Relaxed surfaces of MoB2 (R-3m)

Miller indices refer to the conventional cell with roughly a = 3.0 Å, c = 20.9 Å. A slab's termination, or an adsorbate's site, needn't be the most stable one. Unless it was free, the lattice is the bulk crystal's, which may come from another functional.

A (10-14) slab (16 B and 8 Mo atoms), relaxed in r2SCAN:
24
Lattice="3.0142 0 0 0 7.776 0 0 0 22.6406" pbc="T T F"
B 0 6.977 7.401
Mo 1.507 5.252 7.512
B 0 3.569 7.552
B 1.507 7.508 7.907
B 1.507 3.156 8.239
Mo 0 1.39 8.367
B 1.507 4.573 9.627
B 1.507 0.369 9.737
Mo 0 6.366 9.709
B 0 0.768 10.531
Mo 1.507 2.568 10.636
B 0 4.382 10.687
B 0 5.731 11.954
Mo 1.507 7.545 12.005
B 0 1.569 12.11
B 1.507 1.968 12.903
Mo 0 3.747 12.932
B 1.507 5.54 13.013
Mo 0 0.947 14.274
B 1.507 6.957 14.401
B 1.507 2.604 14.733
Mo 1.507 4.861 15.129
B 0 6.544 15.088
B 0 3.136 15.239

A (10-14) slab with H2O added as an adsorbate (32 B, 2 H, 16 Mo and 1 O atoms), relaxed in r2SCAN with the first 24 atoms held:
51
Lattice="6.0284 0 0 0 7.776 0 0 0 22.6406" pbc="T T F"
B 0 6.977 6.151
B 3.014 6.977 6.151
B 0 3.569 6.302
B 3.014 3.569 6.302
Mo 1.507 5.252 6.262
Mo 4.521 5.252 6.262
B 1.507 7.508 6.657
B 4.521 7.508 6.657
B 1.507 3.156 6.989
B 4.521 3.156 6.989
Mo 0 1.39 7.117
Mo 3.014 1.39 7.117
B 1.507 4.573 8.377
B 4.521 4.573 8.377
B 1.507 0.369 8.487
B 4.521 0.369 8.487
Mo 0 6.366 8.459
Mo 3.014 6.366 8.459
B 0 0.768 9.281
B 3.014 0.768 9.281
Mo 1.507 2.568 9.386
Mo 4.521 2.568 9.386
B 0 4.382 9.437
B 3.014 4.382 9.437
B 0.002 5.728 10.699
B 3.012 5.728 10.7
Mo 4.521 7.544 10.749
Mo 1.507 7.539 10.759
B 0 1.567 10.863
B 3.014 1.566 10.863
B 1.507 1.966 11.656
B 4.521 1.965 11.657
Mo 3.016 3.747 11.684
Mo 6.027 3.747 11.684
B 1.507 5.539 11.774
B 4.521 5.534 11.75
Mo 0.007 0.936 13.025
Mo 3.007 0.936 13.025
B 4.522 6.946 13.114
B 1.507 6.947 13.153
B 1.507 2.593 13.51
B 4.521 2.596 13.484
B 3.026 6.557 13.83
B 6.017 6.559 13.832
Mo 1.508 4.842 13.924
Mo 4.522 4.862 13.862
B 3.017 3.128 13.993
B 6.025 3.127 13.992
O 1.505 5.241 16.251
H 0.741 5.824 16.351
H 2.278 5.811 16.36

A (10-14) slab with NH3 added as an adsorbate (32 B, 3 H, 16 Mo and 1 N atoms), relaxed in r2SCAN with the first 24 atoms held:
52
Lattice="6.0284 0 0 0 7.776 0 0 0 22.6406" pbc="T T F"
B 0 6.977 6.151
B 3.014 6.977 6.151
B 0 3.569 6.302
B 3.014 3.569 6.302
Mo 1.507 5.252 6.262
Mo 4.521 5.252 6.262
B 1.507 7.508 6.657
B 4.521 7.508 6.657
B 1.507 3.156 6.989
B 4.521 3.156 6.989
Mo 0 1.39 7.117
Mo 3.014 1.39 7.117
B 1.507 4.573 8.377
B 4.521 4.573 8.377
B 1.507 0.369 8.487
B 4.521 0.369 8.487
Mo 0 6.366 8.459
Mo 3.014 6.366 8.459
B 0 0.768 9.281
B 3.014 0.768 9.281
Mo 1.507 2.568 9.386
Mo 4.521 2.568 9.386
B 0 4.382 9.437
B 3.014 4.382 9.437
B 0 5.727 10.705
B 3.014 5.73 10.709
Mo 1.508 7.541 10.759
Mo 4.52 7.541 10.759
B 0 1.563 10.854
B 3.014 1.557 10.861
B 1.511 1.968 11.648
B 4.518 1.967 11.647
Mo 0.001 3.746 11.672
Mo 3.013 3.744 11.689
B 1.502 5.547 11.783
B 4.527 5.548 11.784
Mo 3.014 0.933 13.033
Mo 0 0.974 12.996
B 1.486 6.923 13.141
B 4.542 6.924 13.142
B 1.508 2.586 13.491
B 4.52 2.585 13.491
Mo 1.53 4.835 13.869
Mo 4.498 4.835 13.869
B 3.014 6.554 13.89
B 0 3.132 13.989
B 3.014 3.113 13.997
B 0.001 6.631 14.073
N 0 7.232 15.604
H 0.828 0.041 15.745
H 5.192 0.027 15.749
H 0.008 6.491 16.303

A (10-14) slab with NH3 added as an adsorbate (32 B, 3 H, 16 Mo and 1 N atoms), relaxed in r2SCAN with the first 24 atoms held:
52
Lattice="6.0284 0 0 0 7.776 0 0 0 22.6406" pbc="T T F"
B 0 6.977 6.151
B 3.014 6.977 6.151
B 0 3.569 6.302
B 3.014 3.569 6.302
Mo 1.507 5.252 6.262
Mo 4.521 5.252 6.262
B 1.507 7.508 6.657
B 4.521 7.508 6.657
B 1.507 3.156 6.989
B 4.521 3.156 6.989
Mo 0 1.39 7.117
Mo 3.014 1.39 7.117
B 1.507 4.573 8.377
B 4.521 4.573 8.377
B 1.507 0.369 8.487
B 4.521 0.369 8.487
Mo 0 6.366 8.459
Mo 3.014 6.366 8.459
B 0 0.768 9.281
B 3.014 0.768 9.281
Mo 1.507 2.568 9.386
Mo 4.521 2.568 9.386
B 0 4.382 9.437
B 3.014 4.382 9.437
B 3.015 5.729 10.699
B 6.027 5.729 10.699
Mo 1.507 7.543 10.747
Mo 4.521 7.538 10.759
B 0 1.566 10.863
B 3.014 1.566 10.863
B 1.507 1.962 11.658
B 4.521 1.968 11.655
Mo 0.001 3.748 11.687
Mo 3.013 3.748 11.688
B 1.507 5.532 11.748
B 4.521 5.541 11.766
Mo 3.022 0.936 13.024
Mo 6.02 0.936 13.024
B 1.507 6.948 13.129
B 4.521 6.945 13.154
B 1.507 2.591 13.485
B 4.521 2.585 13.517
B 0.008 6.553 13.83
B 3.007 6.552 13.832
Mo 4.521 4.838 13.939
Mo 1.506 4.857 13.855
B 0.004 3.12 13.994
B 3.01 3.12 13.996
N 4.521 5.065 16.253
H 5.296 5.647 16.545
H 3.658 5.491 16.567
H 4.614 4.156 16.69

A (10-14) slab (20 B and 10 Mo atoms), relaxed in r2SCAN:
30
Lattice="3.0142 0 0 0 7.776 0 0 0 24.9749" pbc="T T F"
B 0 6.975 7.396
Mo 1.507 5.25 7.513
B 0 3.563 7.554
B 1.507 7.514 7.882
B 1.507 3.148 8.23
Mo 0 1.382 8.364
B 1.507 4.574 9.634
B 1.507 0.366 9.726
Mo 0 6.369 9.71
B 0 0.761 10.523
Mo 1.507 2.573 10.645
B 0 4.383 10.688
B 0 5.724 11.952
Mo 1.507 7.529 12.022
B 0 1.559 12.094
B 1.507 1.946 12.881
Mo 0 3.752 12.953
B 1.507 5.557 13.023
Mo 0 0.933 14.33
B 1.507 6.898 14.287
B 1.507 2.745 14.452
B 0 3.14 15.249
Mo 1.507 4.912 15.265
B 0 6.707 15.341
Mo 1.507 2.123 16.611
B 0 0.357 16.745
B 0 3.767 17.093
B 1.507 7.718 17.421
Mo 0 6.032 17.461
B 1.507 4.306 17.578

A (01-15) slab (20 B and 10 Mo atoms), relaxed in r2SCAN:
30
Lattice="3.0142 0 0 1.5071 8.2024 0 0 0 25.2383" pbc="T T F"
B 2.914 2.249 7.763
Mo 1.406 3.924 8.023
B 1.407 1.648 8.185
B 2.913 6.261 8.367
Mo 4.421 8.148 8.567
B 1.406 5.857 9.163
B 2.914 4.817 9.534
B 1.407 0.896 10.005
Mo 2.914 2.637 10.103
B 2.914 0.369 10.743
Mo 2.914 6.757 10.724
B 2.914 4.487 11.339
B 1.406 3.498 11.724
B 4.421 7.659 12.254
Mo 1.407 1.214 12.356
Mo 1.406 5.39 12.904
B 2.914 7.147 13.005
B 1.407 3.105 13.535
B 2.914 2.116 13.921
B 2.913 6.235 14.516
Mo 4.421 8.049 14.536
Mo 2.914 3.966 15.157
B 1.406 5.708 15.254
B 2.913 1.787 15.725
B 1.407 0.746 16.097
Mo 2.913 6.658 16.692
B 2.914 0.343 16.893
B 1.407 4.955 17.074
Mo 1.407 2.679 17.237
B 2.914 4.355 17.496

A (10-11) slab (40 B and 20 Mo atoms), relaxed in r2SCAN with the first 22 atoms held:
60
Lattice="6.0284 0 0 -1.5071 7.0078 0 0 0 27.5309" pbc="T T F"
B 0 0.455 11.601
B 3.014 0.455 11.601
B 1.507 0.517 12.47
B 4.521 0.517 12.47
B 0 4.408 12.86
B 3.014 4.408 12.86
Mo 0 2.211 13.135
Mo 3.014 2.211 13.135
Mo 1.507 6.093 13.526
Mo 4.521 6.093 13.526
B 1.507 3.896 13.801
B 4.521 3.896 13.801
B 1.507 0.779 14.191
B 4.521 0.779 14.191
B 0 0.841 15.061
B 3.014 0.841 15.061
B 1.507 4.732 15.451
B 4.521 4.732 15.451
Mo 1.507 2.535 15.726
Mo 4.521 2.535 15.726
Mo 0 6.418 16.117
Mo 3.014 6.418 16.117
B 0.001 6.991 7.35
B 3.006 3.844 7.989
Mo 0.041 1.544 8.101
Mo 2.973 1.541 8.094
B 0.002 3.815 8.055
Mo 1.485 5.464 8.386
Mo 4.545 5.464 8.382
B 4.504 3.197 8.468
B 1.519 3.202 8.574
B 4.52 0.097 8.845
B 1.505 0.108 9.053
B -0.034 0.205 9.856
B 3.047 0.204 9.859
B 1.504 4.094 10.286
B 4.525 4.091 10.28
Mo 1.509 1.895 10.543
Mo 4.521 1.882 10.561
Mo -0.003 5.764 10.924
Mo 3.016 5.773 10.914
B -0.004 3.573 11.219
B 3.019 3.576 11.209
B -0.001 4.221 16.37
B 3.014 4.219 16.357
B -0.001 1.098 16.795
B 3.014 1.098 16.786
B 1.495 1.176 17.67
B 4.531 1.167 17.672
B -0.002 5.082 18.113
B 3.014 5.081 18.109
Mo -0.004 2.841 18.301
Mo 3.015 2.827 18.296
B 1.504 4.487 18.647
B 4.522 4.505 18.649
Mo 1.504 6.761 18.575
Mo 4.521 6.773 18.611
B 1.529 1.351 19.429
B 4.493 1.356 19.428
B 3.011 1.403 20.065

A (10-17) slab (24 B and 12 Mo atoms), relaxed in r2SCAN with the first 14 atoms held:
36
Lattice="3.0142 0 0 -1.5071 9.244 0 0 0 26.2555" pbc="T T F"
B 0 8.758 11.111
B 1.507 4.675 11.217
Mo 1.507 6.989 11.504
Mo 0 2.899 11.616
B 0 5.213 11.902
B 1.507 1.13 12.009
B 0 1.234 13.075
B 0 6.395 13.181
Mo 0 8.709 13.468
Mo 1.507 4.619 13.579
B 1.507 6.933 13.866
B 0 2.85 13.972
B 1.507 2.954 15.038
B 1.507 8.115 15.144
B 1.507 1.16 7.255
B 0 1.815 7.417
Mo 1.507 3.391 7.711
Mo 1.507 8.789 7.817
B 0 7.147 8.256
B 1.507 6.958 9.059
B 0 2.927 9.224
Mo 0 5.302 9.587
Mo 1.507 1.18 9.683
B 1.507 3.497 9.917
B 1.507 8.685 10.042
Mo 0 1.198 15.435
Mo 0 6.32 15.515
B 1.507 4.538 15.847
B 0 8.714 15.818
B 0 4.647 17.237
Mo 1.507 2.844 17.324
B 1.507 0.547 17.409
Mo 1.507 8.05 17.391
B 1.507 5.559 17.462
B 0 1.188 17.786
B 0 6.317 17.811
